Relaxed structures from a DFT study of the etch step *Ga + *NH + HCl(g) + H2O(g) → *Ga-Cl + *NH-H + H2O(g) (HCl splitting its H-Cl bond over Ga and NH, with H2O as the proton's relay) on GaN(10-10), with one OH on each top Ga and one H on each top N

They can include metastable forms, forms that only their symmetry keeps from distorting, and reference structures, such as a clean host or a free molecule. Many lattices were held, and may come from another functional. Learned potentials proposed many of the starting structures, and made any amorphous part.

A slab (1 Cl, 48 Ga, 27 H, 48 N and 13 O atoms), relaxed in r2SCAN+rVV10 with the first 66 atoms held:
137
Lattice="10.8451 0 0 -4.9375 9.0948 0 0 0 27.5" pbc="T T F"
H 3.904 1.335 6
H 6.695 2.85 6.001
H -1.358 4.366 6.001
H 1.434 5.881 6
H 4.227 7.397 6
H -3.826 8.913 6
O 1.875 0.175 6.474
O 4.667 1.692 6.474
O 7.458 3.207 6.474
O -0.595 4.723 6.474
O 2.197 6.238 6.474
O 4.99 7.754 6.474
H 8.355 1.286 7.27
H 0.302 2.801 7.27
H 3.094 4.317 7.27
H 5.886 5.833 7.27
H -2.167 7.349 7.27
H 0.626 8.865 7.27
Ga 1.416 0.73 8.147
Ga 4.208 2.245 8.147
Ga 7 3.761 8.147
Ga -1.053 5.277 8.147
Ga 1.739 6.793 8.147
Ga 4.531 8.308 8.147
N 8.535 0.926 8.213
N 0.482 2.442 8.213
N 3.275 3.957 8.213
N 6.067 5.473 8.213
N -1.986 6.989 8.213
N 0.806 8.505 8.213
Ga 6.812 0.773 9.089
N 3.098 0.956 9.089
Ga -1.241 2.288 9.089
N 5.89 2.471 9.089
Ga 1.551 3.804 9.089
N -2.163 3.987 9.089
Ga 4.343 5.32 9.089
N 0.629 5.503 9.089
Ga -3.71 6.836 9.089
N 3.421 7.019 9.089
Ga -0.918 8.352 9.089
N -4.632 8.535 9.089
Ga 0.002 0.001 10.917
N 7.124 0.199 10.915
Ga 2.794 1.516 10.917
N -0.929 1.715 10.915
Ga 5.586 3.032 10.918
N 1.863 3.231 10.915
Ga -2.467 4.548 10.918
N 4.656 4.747 10.915
Ga 0.325 6.064 10.917
N -3.397 6.262 10.915
Ga 3.117 7.58 10.917
N -0.605 7.778 10.915
Ga 5.424 0.001 11.837
N 1.702 0.199 11.839
Ga 8.216 1.518 11.838
N 4.494 1.715 11.839
Ga 0.163 3.033 11.837
N 7.285 3.231 11.841
Ga 2.955 4.549 11.837
N -0.767 4.746 11.839
Ga 5.747 6.064 11.838
N 2.025 6.262 11.839
Ga -2.306 7.58 11.837
N 4.817 7.778 11.839
Ga 1.395 0.757 13.673
N 8.521 0.955 13.671
Ga 4.188 2.277 13.673
N 0.466 2.473 13.674
Ga 6.985 3.792 13.671
N 3.257 3.99 13.673
Ga -1.069 5.306 13.677
N 6.052 5.506 13.671
Ga 1.72 6.825 13.676
N -2.002 7.019 13.675
Ga 4.513 8.336 13.677
N 0.79 8.536 13.67
Ga 6.822 0.756 14.594
N 3.095 0.955 14.591
Ga 9.609 2.274 14.597
N 5.896 2.473 14.586
Ga 1.558 3.791 14.599
N -2.163 3.989 14.599
Ga 4.35 5.31 14.593
N 0.632 5.508 14.607
Ga -3.703 6.824 14.6
N 3.417 7.022 14.607
Ga -0.908 8.337 14.597
N -4.635 8.536 14.603
Ga -0.006 0.014 16.435
N 7.124 0.195 16.429
Ga 2.775 1.528 16.416
N 9.911 1.711 16.428
Ga 5.589 3.065 16.403
N 1.857 3.231 16.436
Ga -2.474 4.566 16.427
N 4.655 4.755 16.42
Ga 0.319 6.083 16.436
N -3.399 6.263 16.433
Ga 3.113 7.593 16.439
N -0.595 7.786 16.435
N 4.509 1.711 17.244
N 1.72 0.165 17.299
N 7.303 3.204 17.306
N -0.752 4.724 17.299
N 2.046 6.226 17.334
N 4.834 7.751 17.314
Ga 5.431 0.005 17.356
Ga 8.229 1.487 17.38
Ga 0.162 3.01 17.368
Ga 2.981 4.499 17.381
Ga 5.76 6.039 17.379
Ga -2.289 7.551 17.379
H 4.32 2.056 18.189
H 7.093 3.557 18.248
H -0.97 5.088 18.236
H 1.552 0.505 18.252
H 1.862 6.55 18.289
H 4.648 8.098 18.263
O 8.375 0.755 19.048
O 0.302 2.323 19.05
O 5.895 5.293 19.044
O -2 6.748 18.995
O 3.289 3.799 19.06
O 0.633 8.695 19.148
H 4.047 4.273 19.446
H 9.119 1.127 19.546
H 1.488 9.012 19.486
H 0.866 2.841 19.635
H 6.475 5.811 19.621
H -1.453 7.269 19.594
H 4.073 0.518 19.89
H 3.202 1.838 19.925
O 3.16 0.869 19.985
H 1.69 0.028 20.479
Cl -4.381 8.488 20.694

A slab (1 Cl, 48 Ga, 27 H, 48 N and 13 O atoms), relaxed in r2SCAN+rVV10 with the first 66 atoms held:
137
Lattice="10.8451 0 0 -4.9375 9.0948 0 0 0 27.5" pbc="T T F"
H 3.904 1.335 6
H 6.695 2.85 6.001
H -1.358 4.366 6.001
H 1.434 5.881 6
H 4.227 7.397 6
H -3.826 8.913 6
O 1.875 0.175 6.474
O 4.667 1.692 6.474
O 7.458 3.207 6.474
O -0.595 4.723 6.474
O 2.197 6.238 6.474
O 4.99 7.754 6.474
H 8.355 1.286 7.27
H 0.302 2.801 7.27
H 3.094 4.317 7.27
H 5.886 5.833 7.27
H -2.167 7.349 7.27
H 0.626 8.865 7.27
Ga 1.416 0.73 8.147
Ga 4.208 2.245 8.147
Ga 7 3.761 8.147
Ga -1.053 5.277 8.147
Ga 1.739 6.793 8.147
Ga 4.531 8.308 8.147
N 8.535 0.926 8.213
N 0.482 2.442 8.213
N 3.275 3.957 8.213
N 6.067 5.473 8.213
N -1.986 6.989 8.213
N 0.806 8.505 8.213
Ga 6.812 0.773 9.089
N 3.098 0.956 9.089
Ga -1.241 2.288 9.089
N 5.89 2.471 9.089
Ga 1.551 3.804 9.089
N -2.163 3.987 9.089
Ga 4.343 5.32 9.089
N 0.629 5.503 9.089
Ga -3.71 6.836 9.089
N 3.421 7.019 9.089
Ga -0.918 8.352 9.089
N -4.632 8.535 9.089
Ga 0.002 0.001 10.917
N 7.124 0.199 10.915
Ga 2.794 1.516 10.917
N -0.929 1.715 10.915
Ga 5.586 3.032 10.918
N 1.863 3.231 10.915
Ga -2.467 4.548 10.918
N 4.656 4.747 10.915
Ga 0.325 6.064 10.917
N -3.397 6.262 10.915
Ga 3.117 7.58 10.917
N -0.605 7.778 10.915
Ga 5.424 0.001 11.837
N 1.702 0.199 11.839
Ga 8.216 1.518 11.838
N 4.494 1.715 11.839
Ga 0.163 3.033 11.837
N 7.285 3.231 11.841
Ga 2.955 4.549 11.837
N -0.767 4.746 11.839
Ga 5.747 6.064 11.838
N 2.025 6.262 11.839
Ga -2.306 7.58 11.837
N 4.817 7.778 11.839
Ga 1.4 0.753 13.68
N 8.521 0.942 13.66
Ga 4.191 2.276 13.67
N 0.467 2.469 13.663
Ga 6.971 3.794 13.667
N 3.268 3.992 13.655
Ga -1.075 5.312 13.669
N 6.071 5.523 13.694
Ga 1.718 6.841 13.664
N -2.007 7.022 13.693
Ga 4.526 8.328 13.678
N 0.763 8.538 13.688
Ga 6.816 0.758 14.584
N 3.096 0.959 14.602
Ga 9.605 2.265 14.571
N 5.89 2.474 14.593
Ga 1.558 3.814 14.556
N 8.675 3.98 14.573
Ga 4.356 5.311 14.588
N 0.627 5.527 14.572
N 3.42 7.02 14.587
N -4.615 8.521 14.626
Ga -3.67 6.815 14.676
Ga -0.937 8.333 14.653
N 7.12 0.189 16.403
Ga 2.821 1.6 16.4
N 9.898 1.696 16.394
Ga 5.577 3.062 16.422
N 1.87 3.269 16.36
Ga 8.361 4.501 16.402
N 4.654 4.754 16.402
Ga 0.323 6.085 16.401
Ga 3.111 7.59 16.413
Ga 5.878 9.089 16.438
N -0.667 7.781 16.518
N -3.358 6.235 16.559
N -0.746 4.681 17.191
Ga 8.226 1.47 17.348
N 4.525 1.702 17.288
Ga 0.175 3.02 17.262
N 7.301 3.172 17.303
Ga 2.964 4.533 17.344
N 2.033 6.246 17.284
N 4.825 7.721 17.308
N 1.56 0.547 17.407
Ga 0.504 9.084 17.368
Ga 5.747 6.004 17.451
Ga -2.069 7.091 17.778
H 1.172 1.199 18.148
H -2.958 8.998 18.073
H 4.281 1.993 18.243
H 7.074 3.524 18.241
H -0.794 4.998 18.177
H 1.846 6.571 18.237
H 4.638 8.089 18.248
O 8.455 0.746 19.017
O 0.382 2.434 18.993
O 2.999 3.821 19.016
O 5.677 4.975 18.981
O -0.956 6.449 19.099
O 0.967 8.546 19.078
H -0.257 7.085 19.328
H 1.822 8.936 19.345
H 1.137 2.883 19.413
H 9.132 1.204 19.533
H 3.797 4.128 19.472
Cl -3.662 7.533 19.515
O 3.54 0.514 19.713
H 6.102 5.439 19.713
H 4.436 0.14 19.842
H 2.958 0.026 20.307

A slab (1 Cl, 48 Ga, 27 H, 48 N and 13 O atoms), relaxed in r2SCAN+rVV10 with the first 66 atoms held:
137
Lattice="10.8451 0 0 -4.9375 9.0948 0 0 0 27.5" pbc="T T F"
H 3.904 1.335 6
H 6.695 2.85 6.001
H -1.358 4.366 6.001
H 1.434 5.881 6
H 4.227 7.397 6
H -3.826 8.913 6
O 1.875 0.175 6.474
O 4.667 1.692 6.474
O 7.458 3.207 6.474
O -0.595 4.723 6.474
O 2.197 6.238 6.474
O 4.99 7.754 6.474
H 8.355 1.286 7.27
H 0.302 2.801 7.27
H 3.094 4.317 7.27
H 5.886 5.833 7.27
H -2.167 7.349 7.27
H 0.626 8.865 7.27
Ga 1.416 0.73 8.147
Ga 4.208 2.245 8.147
Ga 7 3.761 8.147
Ga -1.053 5.277 8.147
Ga 1.739 6.793 8.147
Ga 4.531 8.308 8.147
N 8.535 0.926 8.213
N 0.482 2.442 8.213
N 3.275 3.957 8.213
N 6.067 5.473 8.213
N -1.986 6.989 8.213
N 0.806 8.505 8.213
Ga 6.812 0.773 9.089
N 3.098 0.956 9.089
Ga -1.241 2.288 9.089
N 5.89 2.471 9.089
Ga 1.551 3.804 9.089
N -2.163 3.987 9.089
Ga 4.343 5.32 9.089
N 0.629 5.503 9.089
Ga -3.71 6.836 9.089
N 3.421 7.019 9.089
Ga -0.918 8.352 9.089
N -4.632 8.535 9.089
Ga 0.002 0.001 10.917
N 7.124 0.199 10.915
Ga 2.794 1.516 10.917
N -0.929 1.715 10.915
Ga 5.586 3.032 10.918
N 1.863 3.231 10.915
Ga -2.467 4.548 10.918
N 4.656 4.747 10.915
Ga 0.325 6.064 10.917
N -3.397 6.262 10.915
Ga 3.117 7.58 10.917
N -0.605 7.778 10.915
Ga 5.424 0.001 11.837
N 1.702 0.199 11.839
Ga 8.216 1.518 11.838
N 4.494 1.715 11.839
Ga 0.163 3.033 11.837
N 7.285 3.231 11.841
Ga 2.955 4.549 11.837
N -0.767 4.746 11.839
Ga 5.747 6.064 11.838
N 2.025 6.262 11.839
Ga -2.306 7.58 11.837
N 4.817 7.778 11.839
Ga 1.399 0.759 13.676
N 8.52 0.959 13.672
Ga 4.188 2.278 13.675
N 0.466 2.472 13.675
Ga 6.981 3.788 13.678
N 3.258 3.989 13.669
Ga -1.074 5.305 13.673
N 6.051 5.502 13.671
Ga 1.719 6.825 13.672
N -2.004 7.021 13.674
Ga 4.516 8.34 13.669
N 0.788 8.537 13.673
Ga 6.818 0.763 14.593
N 3.1 0.961 14.605
Ga -1.235 2.278 14.601
N 5.885 2.475 14.608
Ga 1.56 3.791 14.594
N -2.166 3.99 14.604
Ga 4.352 5.303 14.593
N 0.626 5.504 14.589
Ga 7.139 6.822 14.597
N 3.427 7.02 14.584
Ga -0.912 8.339 14.599
N -4.633 8.537 14.599
Ga -0.006 0.019 16.426
N 7.122 0.207 16.419
Ga 2.787 1.536 16.433
N -0.931 1.716 16.435
Ga 5.579 3.046 16.44
N 1.874 3.239 16.429
Ga -2.476 4.562 16.436
N 4.652 4.742 16.428
Ga 0.306 6.075 16.414
N 7.44 6.259 16.429
Ga 3.119 7.612 16.401
N -0.613 7.778 16.436
N 2.04 6.259 17.244
N 1.717 0.178 17.297
N 4.513 1.677 17.334
N 7.3 3.205 17.316
N -0.75 4.713 17.297
N 4.833 7.753 17.304
Ga 8.225 1.493 17.376
Ga 0.183 3.005 17.378
Ga 2.959 4.552 17.354
Ga 5.756 6.036 17.379
Ga -2.308 7.558 17.366
Ga 0.511 9.046 17.381
H 1.497 0.545 18.233
H 1.849 6.605 18.189
H 4.621 8.104 18.246
H 4.327 2.001 18.288
H 7.115 3.552 18.264
H -0.911 5.054 18.251
O 8.353 0.746 19.044
O 0.507 2.225 18.998
O 5.888 5.306 19.049
O 3.092 4.128 19.142
O -2.166 6.875 19.05
O 0.823 8.354 19.063
H 1.585 8.828 19.439
H 1.13 2.731 19.535
H 3.944 4.445 19.486
H 8.908 1.273 19.635
H 6.63 5.674 19.552
H -1.605 7.397 19.634
H 1.582 5.086 19.902
H 0.723 6.412 19.927
O 0.671 5.442 19.972
H -0.791 4.565 20.463
Cl -1.924 3.927 20.67

A slab (1 Cl, 48 Ga, 27 H, 48 N and 13 O atoms), relaxed in r2SCAN+rVV10 with the first 66 atoms held:
137
Lattice="10.8451 0 0 -4.9375 9.0948 0 0 0 27.5" pbc="T T F"
H 3.904 1.335 6
H 6.695 2.85 6.001
H -1.358 4.366 6.001
H 1.434 5.881 6
H 4.227 7.397 6
H -3.826 8.913 6
O 1.875 0.175 6.474
O 4.667 1.692 6.474
O 7.458 3.207 6.474
O -0.595 4.723 6.474
O 2.197 6.238 6.474
O 4.99 7.754 6.474
H 8.355 1.286 7.27
H 0.302 2.801 7.27
H 3.094 4.317 7.27
H 5.886 5.833 7.27
H -2.167 7.349 7.27
H 0.626 8.865 7.27
Ga 1.416 0.73 8.147
Ga 4.208 2.245 8.147
Ga 7 3.761 8.147
Ga -1.053 5.277 8.147
Ga 1.739 6.793 8.147
Ga 4.531 8.308 8.147
N 8.535 0.926 8.213
N 0.482 2.442 8.213
N 3.275 3.957 8.213
N 6.067 5.473 8.213
N -1.986 6.989 8.213
N 0.806 8.505 8.213
Ga 6.812 0.773 9.089
N 3.098 0.956 9.089
Ga -1.241 2.288 9.089
N 5.89 2.471 9.089
Ga 1.551 3.804 9.089
N -2.163 3.987 9.089
Ga 4.343 5.32 9.089
N 0.629 5.503 9.089
Ga -3.71 6.836 9.089
N 3.421 7.019 9.089
Ga -0.918 8.352 9.089
N -4.632 8.535 9.089
Ga 0.002 0.001 10.917
N 7.124 0.199 10.915
Ga 2.794 1.516 10.917
N -0.929 1.715 10.915
Ga 5.586 3.032 10.918
N 1.863 3.231 10.915
Ga -2.467 4.548 10.918
N 4.656 4.747 10.915
Ga 0.325 6.064 10.917
N -3.397 6.262 10.915
Ga 3.117 7.58 10.917
N -0.605 7.778 10.915
Ga 5.424 0.001 11.837
N 1.702 0.199 11.839
Ga 8.216 1.518 11.838
N 4.494 1.715 11.839
Ga 0.163 3.033 11.837
N 7.285 3.231 11.841
Ga 2.955 4.549 11.837
N -0.767 4.746 11.839
Ga 5.747 6.064 11.838
N 2.025 6.262 11.839
Ga -2.306 7.58 11.837
N 4.817 7.778 11.839
Ga 1.398 0.758 13.676
N 8.521 0.956 13.668
Ga 4.189 2.277 13.677
N 0.467 2.472 13.67
Ga 6.98 3.79 13.676
N 3.259 3.988 13.671
Ga -1.07 5.305 13.675
N 6.055 5.507 13.674
Ga 1.722 6.824 13.673
N -2.004 7.018 13.673
Ga 4.517 8.337 13.676
N 0.794 8.537 13.667
Ga 6.823 0.759 14.593
N 3.097 0.958 14.603
Ga -1.236 2.278 14.589
N 5.89 2.472 14.604
Ga 1.561 3.784 14.599
N -2.167 3.992 14.603
Ga 4.352 5.306 14.591
N 0.633 5.5 14.594
Ga -3.702 6.823 14.606
N 3.422 7.021 14.599
Ga -0.907 8.34 14.582
N -4.63 8.536 14.607
Ga -0.007 0.023 16.436
N 7.127 0.202 16.424
Ga 2.79 1.527 16.436
N 9.912 1.718 16.412
Ga 5.578 3.05 16.433
N 1.863 3.223 16.437
Ga -2.475 4.561 16.433
N 4.659 4.748 16.414
Ga 0.326 6.078 16.418
Ga 3.112 7.597 16.427
N -0.592 7.781 16.402
N -3.397 6.263 16.454
N 1.721 0.161 17.316
N 4.514 1.685 17.315
N 7.301 3.206 17.318
N -0.746 4.724 17.296
N 2.047 6.23 17.299
Ga -2.267 7.557 17.347
N 4.832 7.759 17.313
Ga 8.235 1.488 17.375
Ga 0.169 3.003 17.367
Ga 2.977 4.515 17.375
Ga 5.741 6.039 17.38
Ga 0.505 9.071 17.355
H -0.928 5.067 18.246
H 1.841 6.579 18.243
H 1.547 0.498 18.271
H 4.296 2.03 18.259
H 7.105 3.547 18.266
H 4.617 8.118 18.252
O 8.461 0.794 19.046
O 0.205 2.294 19.043
O 3.249 3.845 19.045
O -1.791 6.957 19.036
O 0.697 8.304 19.012
O 5.876 5.321 19.055
H -0.976 7.431 19.306
H 4.017 4.291 19.438
H 9.216 1.232 19.47
H 0.962 2.546 19.59
H 1.315 8.785 19.578
H 6.183 5.963 19.716
H -2.864 7.101 20.135
O -3.647 7.356 20.735
Cl 2.632 0.914 20.75
H -3.017 8.875 20.836
H -3.492 6.938 21.589

A slab (1 Cl, 48 Ga, 27 H, 48 N and 13 O atoms), relaxed in r2SCAN+rVV10 with the first 66 atoms held:
137
Lattice="10.8451 0 0 -4.9375 9.0948 0 0 0 27.5" pbc="T T F"
H 3.904 1.335 6
H 6.695 2.85 6.001
H -1.358 4.366 6.001
H 1.434 5.881 6
H 4.227 7.397 6
H -3.826 8.913 6
O 1.875 0.175 6.474
O 4.667 1.692 6.474
O 7.458 3.207 6.474
O -0.595 4.723 6.474
O 2.197 6.238 6.474
O 4.99 7.754 6.474
H 8.355 1.286 7.27
H 0.302 2.801 7.27
H 3.094 4.317 7.27
H 5.886 5.833 7.27
H -2.167 7.349 7.27
H 0.626 8.865 7.27
Ga 1.416 0.73 8.147
Ga 4.208 2.245 8.147
Ga 7 3.761 8.147
Ga -1.053 5.277 8.147
Ga 1.739 6.793 8.147
Ga 4.531 8.308 8.147
N 8.535 0.926 8.213
N 0.482 2.442 8.213
N 3.275 3.957 8.213
N 6.067 5.473 8.213
N -1.986 6.989 8.213
N 0.806 8.505 8.213
Ga 6.812 0.773 9.089
N 3.098 0.956 9.089
Ga -1.241 2.288 9.089
N 5.89 2.471 9.089
Ga 1.551 3.804 9.089
N -2.163 3.987 9.089
Ga 4.343 5.32 9.089
N 0.629 5.503 9.089
Ga -3.71 6.836 9.089
N 3.421 7.019 9.089
Ga -0.918 8.352 9.089
N -4.632 8.535 9.089
Ga 0.002 0.001 10.917
N 7.124 0.199 10.915
Ga 2.794 1.516 10.917
N -0.929 1.715 10.915
Ga 5.586 3.032 10.918
N 1.863 3.231 10.915
Ga -2.467 4.548 10.918
N 4.656 4.747 10.915
Ga 0.325 6.064 10.917
N -3.397 6.262 10.915
Ga 3.117 7.58 10.917
N -0.605 7.778 10.915
Ga 5.424 0.001 11.837
N 1.702 0.199 11.839
Ga 8.216 1.518 11.838
N 4.494 1.715 11.839
Ga 0.163 3.033 11.837
N 7.285 3.231 11.841
Ga 2.955 4.549 11.837
N -0.767 4.746 11.839
Ga 5.747 6.064 11.838
N 2.025 6.262 11.839
Ga -2.306 7.58 11.837
N 4.817 7.778 11.839
Ga 1.398 0.758 13.675
N 8.519 0.957 13.671
Ga 4.191 2.278 13.676
N 0.467 2.472 13.669
Ga 6.98 3.789 13.678
N 3.259 3.989 13.67
Ga -1.071 5.306 13.675
N 6.053 5.505 13.671
Ga 1.72 6.824 13.674
N -2.006 7.018 13.672
Ga 4.514 8.338 13.675
N 0.795 8.538 13.669
Ga 6.822 0.759 14.601
N 3.099 0.958 14.598
Ga -1.235 2.28 14.59
N 5.89 2.472 14.608
Ga 1.56 3.786 14.596
N -2.167 3.994 14.606
Ga 4.353 5.306 14.593
N 0.63 5.501 14.597
Ga 7.14 6.821 14.601
N 3.421 7.021 14.599
Ga -0.907 8.339 14.583
N -4.632 8.535 14.603
Ga -0.01 0.025 16.427
N 7.123 0.201 16.438
Ga 2.791 1.533 16.427
N -0.932 1.722 16.412
Ga 5.579 3.05 16.439
N 1.863 3.228 16.429
Ga -2.475 4.56 16.438
N 4.66 4.749 16.416
Ga 0.323 6.075 16.423
N 7.441 6.26 16.446
Ga 3.108 7.596 16.426
N -0.596 7.777 16.403
N 1.719 0.169 17.298
N 4.511 1.686 17.318
N 7.302 3.203 17.324
N -0.747 4.72 17.313
N 2.045 6.232 17.299
Ga -2.278 7.56 17.335
N 4.832 7.759 17.314
Ga 8.237 1.488 17.379
Ga 0.178 2.999 17.373
Ga 2.975 4.519 17.371
Ga 5.743 6.038 17.385
Ga 0.493 9.067 17.37
H 1.551 0.529 18.246
H 1.839 6.579 18.244
H 4.591 8.139 18.239
H 4.283 2.03 18.261
H 7.103 3.551 18.27
H -0.937 5.062 18.261
O 8.549 0.798 19.042
O 0.31 2.249 19.033
O 3.216 3.839 19.038
O 5.866 5.285 19.047
O 0.652 8.259 19.008
O -1.941 6.979 19.051
H -1.124 7.418 19.363
H 9.271 1.295 19.459
H 3.97 4.278 19.462
H 1.049 2.579 19.564
H 6.214 5.855 19.747
H 1.156 8.766 19.656
H -3.171 7.458 19.983
H 6.319 8.29 20.082
O -3.875 7.81 20.609
Cl 2.928 1.04 20.777
H 2.088 0.008 20.899

A slab (1 Cl, 48 Ga, 25 H, 48 N and 12 O atoms), relaxed in r2SCAN+rVV10 with the first 66 atoms held:
134
Lattice="10.8451 0 0 -4.9375 9.0948 0 0 0 27.5" pbc="T T F"
H 3.904 1.335 6
H 6.695 2.85 6.001
H -1.358 4.366 6.001
H 1.434 5.881 6
H 4.227 7.397 6
H -3.826 8.913 6
O 1.875 0.175 6.474
O 4.667 1.692 6.474
O 7.458 3.207 6.474
O -0.595 4.723 6.474
O 2.197 6.238 6.474
O 4.99 7.754 6.474
H 8.355 1.286 7.27
H 0.302 2.801 7.27
H 3.094 4.317 7.27
H 5.886 5.833 7.27
H -2.167 7.349 7.27
H 0.626 8.865 7.27
Ga 1.416 0.73 8.147
Ga 4.208 2.245 8.147
Ga 7 3.761 8.147
Ga -1.053 5.277 8.147
Ga 1.739 6.793 8.147
Ga 4.531 8.308 8.147
N 8.535 0.926 8.213
N 0.482 2.442 8.213
N 3.275 3.957 8.213
N 6.067 5.473 8.213
N -1.986 6.989 8.213
N 0.806 8.505 8.213
Ga 6.812 0.773 9.089
N 3.098 0.956 9.089
Ga -1.241 2.288 9.089
N 5.89 2.471 9.089
Ga 1.551 3.804 9.089
N -2.163 3.987 9.089
Ga 4.343 5.32 9.089
N 0.629 5.503 9.089
Ga -3.71 6.836 9.089
N 3.421 7.019 9.089
Ga -0.918 8.352 9.089
N -4.632 8.535 9.089
Ga 0.002 0.001 10.917
N 7.124 0.199 10.915
Ga 2.794 1.516 10.917
N -0.929 1.715 10.915
Ga 5.586 3.032 10.918
N 1.863 3.231 10.915
Ga -2.467 4.548 10.918
N 4.656 4.747 10.915
Ga 0.325 6.064 10.917
N -3.397 6.262 10.915
Ga 3.117 7.58 10.917
N -0.605 7.778 10.915
Ga 5.424 0.001 11.837
N 1.702 0.199 11.839
Ga 8.216 1.518 11.838
N 4.494 1.715 11.839
Ga 0.163 3.033 11.837
N 7.285 3.231 11.841
Ga 2.955 4.549 11.837
N -0.767 4.746 11.839
Ga 5.747 6.064 11.838
N 2.025 6.262 11.839
Ga -2.306 7.58 11.837
N 4.817 7.778 11.839
Ga 1.399 0.75 13.681
N 8.515 0.956 13.673
Ga 4.19 2.283 13.674
N 0.462 2.461 13.663
Ga 6.981 3.787 13.681
N 3.26 3.991 13.661
Ga -1.082 5.307 13.669
N 6.072 5.511 13.678
Ga 1.713 6.829 13.666
N -2.007 7.022 13.681
Ga 4.525 8.341 13.673
N 0.786 8.54 13.665
Ga 6.81 0.755 14.594
N 3.106 0.972 14.608
Ga 9.611 2.271 14.596
N 5.879 2.471 14.628
Ga 1.554 3.783 14.569
N 8.678 3.988 14.608
Ga 4.362 5.313 14.569
N 0.628 5.499 14.577
N 3.42 7.018 14.575
Ga -0.914 8.349 14.592
N -4.625 8.524 14.611
Ga -3.685 6.814 14.657
N 7.136 0.174 16.412
Ga 2.777 1.53 16.432
N 9.92 1.685 16.415
Ga 5.573 3.102 16.446
N 1.852 3.236 16.393
Ga 8.363 4.555 16.445
N 4.638 4.79 16.39
Ga 0.245 6.038 16.389
Ga 3.171 7.586 16.391
N -0.643 7.773 16.395
Ga -4.916 9.088 16.447
N -3.384 6.258 16.521
N 1.749 0.188 17.306
N 7.3 3.179 17.304
Ga 2.929 4.578 17.279
N -0.75 4.668 17.285
N 1.979 6.306 17.282
N 4.836 7.736 17.316
Ga 8.235 1.478 17.354
Ga 0.181 2.976 17.358
Ga 0.684 8.616 17.409
N 4.35 2.004 17.514
Ga 5.76 6.027 17.466
Ga -2.33 7.538 17.618
H 1.501 0.541 18.24
H 4.804 1.366 18.19
H 3.911 2.671 18.203
H -0.882 5.085 18.217
H 7.079 3.51 18.252
H 1.86 6.473 18.288
H 4.653 8.104 18.257
O -1.026 6.951 18.814
O 8.455 0.791 19.033
O 0.362 2.278 19.031
O 3.062 3.976 19.004
O 5.678 4.965 18.974
O 5.757 0.057 19.111
H 6.669 0.353 19.319
H 3.882 4.353 19.378
H 9.205 1.188 19.501
H 1.038 2.736 19.549
H 6.093 5.464 19.694
H -1.312 7.093 19.724
Cl -3.823 7.541 19.658

A slab (1 Cl, 48 Ga, 25 H, 48 N and 12 O atoms), relaxed in r2SCAN+rVV10 with the first 66 atoms held:
134
Lattice="10.8451 0 0 -4.9375 9.0948 0 0 0 27.5" pbc="T T F"
H 3.904 1.335 6
H 6.695 2.85 6.001
H -1.358 4.366 6.001
H 1.434 5.881 6
H 4.227 7.397 6
H -3.826 8.913 6
O 1.875 0.175 6.474
O 4.667 1.692 6.474
O 7.458 3.207 6.474
O -0.595 4.723 6.474
O 2.197 6.238 6.474
O 4.99 7.754 6.474
H 8.355 1.286 7.27
H 0.302 2.801 7.27
H 3.094 4.317 7.27
H 5.886 5.833 7.27
H -2.167 7.349 7.27
H 0.626 8.865 7.27
Ga 1.416 0.73 8.147
Ga 4.208 2.245 8.147
Ga 7 3.761 8.147
Ga -1.053 5.277 8.147
Ga 1.739 6.793 8.147
Ga 4.531 8.308 8.147
N 8.535 0.926 8.213
N 0.482 2.442 8.213
N 3.275 3.957 8.213
N 6.067 5.473 8.213
N -1.986 6.989 8.213
N 0.806 8.505 8.213
Ga 6.812 0.773 9.089
N 3.098 0.956 9.089
Ga -1.241 2.288 9.089
N 5.89 2.471 9.089
Ga 1.551 3.804 9.089
N -2.163 3.987 9.089
Ga 4.343 5.32 9.089
N 0.629 5.503 9.089
Ga -3.71 6.836 9.089
N 3.421 7.019 9.089
Ga -0.918 8.352 9.089
N -4.632 8.535 9.089
Ga 0.002 0.001 10.917
N 7.124 0.199 10.915
Ga 2.794 1.516 10.917
N -0.929 1.715 10.915
Ga 5.586 3.032 10.918
N 1.863 3.231 10.915
Ga -2.467 4.548 10.918
N 4.656 4.747 10.915
Ga 0.325 6.064 10.917
N -3.397 6.262 10.915
Ga 3.117 7.58 10.917
N -0.605 7.778 10.915
Ga 5.424 0.001 11.837
N 1.702 0.199 11.839
Ga 8.216 1.518 11.838
N 4.494 1.715 11.839
Ga 0.163 3.033 11.837
N 7.285 3.231 11.841
Ga 2.955 4.549 11.837
N -0.767 4.746 11.839
Ga 5.747 6.064 11.838
N 2.025 6.262 11.839
Ga -2.306 7.58 11.837
N 4.817 7.778 11.839
Ga 1.403 0.753 13.679
N 8.516 0.948 13.657
Ga 4.193 2.263 13.679
N 0.472 2.47 13.663
Ga 6.962 3.799 13.667
N 3.276 3.983 13.656
Ga -1.074 5.317 13.667
N 6.065 5.527 13.69
Ga 1.724 6.839 13.664
N -2 7.029 13.694
Ga 4.514 8.331 13.669
N 0.765 8.535 13.695
Ga 6.816 0.76 14.592
N 3.101 0.941 14.623
Ga 9.597 2.284 14.555
N 5.888 2.474 14.602
Ga 1.573 3.799 14.56
N 8.666 3.997 14.567
Ga 4.355 5.307 14.592
N 0.639 5.51 14.563
N 3.421 7.02 14.593
N -4.631 8.531 14.598
Ga -3.679 6.834 14.656
Ga -0.92 8.314 14.679
Ga 10.764 0.017 16.388
N 7.121 0.206 16.407
Ga 2.813 1.572 16.424
N 9.884 1.73 16.369
Ga 5.574 3.039 16.438
N 1.891 3.261 16.378
Ga 8.359 4.54 16.393
N 4.666 4.743 16.411
Ga 0.385 6.06 16.391
Ga 3.103 7.604 16.421
N -3.363 6.296 16.521
N -0.608 7.728 16.557
Ga 0.178 3.025 17.248
N -0.722 4.698 17.175
Ga 8.226 1.497 17.343
N 4.522 1.665 17.329
N 7.3 3.207 17.301
N 2.07 6.227 17.3
N 4.828 7.743 17.3
N 1.48 0.533 17.378
Ga 2.987 4.524 17.366
Ga 5.753 6.025 17.397
Ga 0.531 9.049 17.463
Ga -2.024 7.072 17.761
H -3.03 8.956 18.014
H 1.114 1.172 18.131
H 7.125 3.558 18.248
H -0.938 4.9 18.166
H 1.862 6.631 18.226
H 4.629 8.105 18.241
H 4.29 2.022 18.266
O 8.564 0.833 19.012
O 0.353 2.46 18.993
O 3.142 3.769 19.021
O 1.193 8.375 19.019
O 5.77 5.311 19.073
O -2.204 5.721 19.059
H 1.965 8.88 19.325
H 1.104 2.887 19.434
H 9.255 1.338 19.465
H 3.853 4.2 19.518
H 6.634 5.474 19.481
Cl -1.839 8.527 19.551
H -1.956 6.108 19.907
